Relaxed structures from a DFT study of Hf(NMe2)4 adsorbed on fluorinated bixbyite In2O3(111), with 3.4 bridging F per nm²

They can include metastable forms and reference structures, such as a clean host or a free molecule. Learned potentials proposed many of the starting structures, and made any amorphous part.

A slab (C8F12H24HfIn48N4O66), relaxed in r2SCAN+rVV10 with the first 43 atoms held:
163
Lattice="14.3236 0 0 -7.1618 12.4046 0 0 0 33" pbc="T T F"
F 4.151 0.143 5.001
F 12.12 3.526 5
F 5.206 8.733 5
F -0.077 6.39 5.285
F 1.662 9.144 5.285
F -1.592 9.274 5.285
O 3.451 6.006 5.653
O -3.689 6.41 5.653
O 0.231 12.391 5.653
O 8.844 3.03 5.839
O 5.36 3.228 5.839
O 7.274 6.145 5.839
O 10.521 0.148 5.889
O 2.026 3.216 5.889
O 8.93 9.039 5.889
In -1.907 5.341 6.19
In 3.485 8.084 6.189
In -1.586 11.382 6.19
In 3.672 1.929 6.34
In 7.034 1.99 6.258
In 10.812 2.217 6.339
In 9.079 5.097 6.258
In 5.365 5.315 6.258
In 6.994 8.256 6.339
In -0.003 8.269 6.433
In 1.715 5.209 6.535
In -3.512 8.311 6.535
In 1.789 11.287 6.535
In 0.351 2.24 6.654
In -5.401 10.977 6.654
In 5.042 11.591 6.654
O 1.878 0.639 6.799
O 12.827 1.309 6.797
O 6.772 10.455 6.797
O -0.246 4.362 7.107
O 3.502 10.012 7.106
O -3.265 10.432 7.107
O 5.278 0.785 7.202
O 11.001 4.179 7.202
O 5.2 7.438 7.201
O -1.668 7.31 7.318
O 1.661 7.307 7.317
O -0.001 10.191 7.318
O 7.31 2.26 8.319
O 5.462 4.961 8.334
O 8.725 5.243 8.333
O 10.545 1.842 8.525
O 3.488 2.342 8.535
O 7.455 8.219 8.57
O 1.953 4.871 8.698
O -3.915 8.292 8.738
O 1.957 11.643 8.702
O 0.287 2.021 8.819
O -5.559 11.127 8.845
O 5.261 11.654 8.833
In 2.058 0.868 9.129
In 12.533 1.359 9.133
In 5.409 1.29 9.206
In 10.482 4.04 9.192
In 5.585 7.073 9.207
In 6.881 10.191 9.162
In 0.004 4.135 9.292
In 7.174 4.142 9.349
In 3.554 10.345 9.293
In 8.748 1.203 9.448
In -3.581 10.314 9.378
In 3.836 4.222 9.46
In 1.793 6.918 9.461
In -2.05 7.42 9.487
In 0.24 10.49 9.481
In 8.911 7.005 9.552
O -0.289 6.233 9.74
O 1.881 9.026 9.776
O -1.934 3.399 9.924
O 5.164 9.057 9.899
O -1.621 9.557 9.859
O -3.281 12.362 9.925
O 6.885 0.072 10.094
O 10.813 5.916 10.106
O 3.785 6.436 10.126
O 5.608 3.05 10.376
O 8.883 3.325 10.377
O 7.044 6.045 10.38
O 1.648 1.024 11.246
O 12.632 0.959 11.273
O 7.157 10.495 11.333
O 9.122 0.849 11.455
O 0.269 3.926 11.478
O 3.341 4.094 11.461
O 3.6 10.672 11.502
O 9.105 7.489 11.649
O -1.878 7.551 11.711
O -3.907 10.181 11.657
O 1.493 6.953 11.772
O 0.383 10.243 11.813
In -0.344 6.013 11.923
In 2.073 9.08 11.952
In 5.284 9.405 12.045
In -0.01 0.042 12.121
In -1.691 3.03 12.084
In -3.691 12.367 12.074
In -1.733 9.638 12.159
In 7.317 0.034 12.279
In 3.503 6.06 12.313
In 10.695 6.186 12.255
In 10.834 0.185 12.445
In 1.898 2.94 12.416
In 8.956 2.922 12.452
In 5.229 3.155 12.454
In 7.273 6.233 12.454
In 8.627 9.333 12.562
O -1.784 11.722 12.66
O -1.965 4.994 12.779
O 3.726 8.141 12.778
O 6.761 8.228 12.842
O 7.046 2.12 12.89
O 8.958 5.002 12.898
O 5.455 5.219 12.895
O 3.643 1.86 13.019
O 10.894 2.251 13.011
F 0.02 1.916 13.309
F 5.485 11.55 13.329
F -5.531 11.669 13.297
F 2.155 4.773 13.631
F 1.967 11.959 13.661
F -3.509 7.509 14.001
H 0.262 7.902 13.967
H -1.289 7.06 14.273
N -1.387 9.186 14.419
H 0.477 10.224 14.497
C -0.666 7.905 14.565
H 8.729 6.94 14.688
H -2.797 12.071 14.698
N 8.84 9.078 14.83
H -0.938 11.208 14.887
C -0.501 10.22 14.994
H 7.19 7.752 15.073
H 6.982 10.073 15.147
C 8.27 7.765 15.235
H -5.901 11.085 15.391
Hf -3.34 8.992 15.456
C 8.013 10.091 15.524
H -0.354 7.748 15.605
H 3.01 0.294 15.655
C -3.203 12.147 15.709
H 10.526 6.032 16.021
H -0.325 10.028 16.06
H 4.661 0.358 16.291
H 8.449 7.592 16.305
N -3.378 10.838 16.307
H 7.97 9.867 16.596
C -3.275 6.304 16.939
H -2.351 5.712 16.98
N -2.98 7.728 16.975
C -3.885 10.976 17.665
H -4.807 11.575 17.681
H 10.424 6.005 17.791
C -2.199 8.078 18.148
H -1.916 9.133 18.131
H -4.116 10.005 18.11
H -1.276 7.484 18.195
H -3.155 11.481 18.313
H -2.757 7.892 19.076

A slab (C8F12H24HfIn48N4O66), relaxed in r2SCAN+rVV10 with the first 43 atoms held:
163
Lattice="14.3236 0 0 -7.1618 12.4046 0 0 0 33" pbc="T T F"
F 4.151 0.143 5.001
F 12.12 3.526 5
F 5.206 8.733 5
F -0.077 6.39 5.285
F 1.662 9.144 5.285
F -1.592 9.274 5.285
O 3.451 6.006 5.653
O -3.689 6.41 5.653
O 0.231 12.391 5.653
O 8.844 3.03 5.839
O 5.36 3.228 5.839
O 7.274 6.145 5.839
O 10.521 0.148 5.889
O 2.026 3.216 5.889
O 8.93 9.039 5.889
In -1.907 5.341 6.19
In 3.485 8.084 6.189
In -1.586 11.382 6.19
In 3.672 1.929 6.34
In 7.034 1.99 6.258
In 10.812 2.217 6.339
In 9.079 5.097 6.258
In 5.365 5.315 6.258
In 6.994 8.256 6.339
In -0.003 8.269 6.433
In 1.715 5.209 6.535
In -3.512 8.311 6.535
In 1.789 11.287 6.535
In 0.351 2.24 6.654
In -5.401 10.977 6.654
In 5.042 11.591 6.654
O 1.878 0.639 6.799
O 12.827 1.309 6.797
O 6.772 10.455 6.797
O -0.246 4.362 7.107
O 3.502 10.012 7.106
O -3.265 10.432 7.107
O 5.278 0.785 7.202
O 11.001 4.179 7.202
O 5.2 7.438 7.201
O -1.668 7.31 7.318
O 1.661 7.307 7.317
O -0.001 10.191 7.318
O 7.308 2.27 8.312
O 5.475 4.956 8.33
O 8.745 5.252 8.345
O 10.563 1.833 8.508
O 3.482 2.363 8.523
O 7.463 8.22 8.554
O 1.911 4.892 8.722
O -3.909 8.285 8.722
O 1.965 11.618 8.696
O 0.3 2.04 8.831
O -5.553 11.125 8.83
O 5.261 11.647 8.825
In 2.056 0.87 9.117
In 12.55 1.349 9.117
In 6.881 10.191 9.138
In 5.424 1.306 9.197
In 10.503 4.059 9.202
In 5.576 7.077 9.2
In -3.552 10.321 9.343
In 3.566 10.332 9.3
In 8.76 1.186 9.397
In -0.01 4.174 9.356
In 3.828 4.234 9.443
In 7.185 4.152 9.366
In -2.062 7.368 9.446
In 1.751 6.917 9.504
In 8.909 7.008 9.546
In 0.235 10.447 9.497
O 1.883 9.023 9.777
O -1.923 3.38 9.897
O -0.346 6.272 9.928
O 5.182 9.047 9.924
O -3.272 12.386 9.865
O 6.892 0.038 10.04
O -1.621 9.426 9.952
O 3.778 6.427 10.096
O 10.837 5.952 10.167
O 8.905 3.289 10.325
O 5.622 3.055 10.376
O 7.025 6.076 10.384
O 12.655 0.929 11.263
O 1.649 0.977 11.269
O 7.163 10.486 11.28
O 9.136 0.819 11.405
O 3.345 4.077 11.438
O 0.268 3.931 11.547
O -3.907 10.273 11.52
O 3.621 10.654 11.5
O 9.101 7.474 11.623
O 1.546 6.959 11.767
O 0.379 10.225 11.83
In 3.473 0.013 12.023
In -1.692 2.983 12.047
In 2.109 9.074 11.954
In 5.355 9.411 12.088
In 7.345 0.023 12.233
In 14.32 0.001 12.155
In -1.803 9.754 12.229
In -0.306 6.03 12.257
In 3.519 6.061 12.278
In 10.842 0.16 12.426
In 1.902 2.937 12.419
In 8.941 2.856 12.395
In 10.554 6.097 12.372
In 8.728 9.367 12.421
In 5.235 3.157 12.45
In 7.224 6.295 12.467
O -1.896 7.639 12.471
O -1.783 11.835 12.527
O -2.075 4.913 12.632
O 8.785 4.909 12.726
O 3.804 8.14 12.759
O 7.037 2.086 12.863
O 5.44 5.237 12.887
O 3.634 1.872 13.029
O 10.883 2.211 12.995
O 6.923 8.332 13.005
F 0.029 1.86 13.326
F 5.498 11.493 13.315
F -5.624 11.428 13.355
F 2.258 4.748 13.641
F 1.994 11.954 13.637
F -3.976 8.73 13.844
H 0.882 8.196 14.224
H 0.459 10.018 14.336
N -0.317 6.473 14.491
N -1.655 9.803 14.624
H -0.428 11.511 14.604
H 11.493 4.451 14.705
H 1.78 6.736 14.662
Hf -2.217 7.677 14.712
N 10.436 6.29 14.759
C 0.855 7.293 14.837
H 8.804 7.66 14.843
H 8.357 5.929 14.86
C -0.366 10.454 14.888
H -2.595 11.689 14.886
H 9.775 4.299 15.007
H -0.95 4.508 14.974
C 10.659 4.905 15.227
C 9.088 6.675 15.199
H -3.659 10.303 15.19
H 0.755 4.834 15.3
C -0.251 5.259 15.335
C -2.645 10.674 15.296
H 0.847 7.6 15.887
H -0.11 10.459 15.952
H 10.835 4.862 16.305
H 9.014 6.689 16.291
H -0.502 5.495 16.376
H -2.41 10.733 16.366
N -2.105 7.701 16.781
H -0.371 8.911 16.871
H 10.548 6.52 17.314
C -1.065 8.393 17.524
C -2.93 7.024 17.764
H -0.481 7.689 18.137
H -1.494 9.134 18.215
H -2.352 6.276 18.33
H -3.324 7.741 18.499
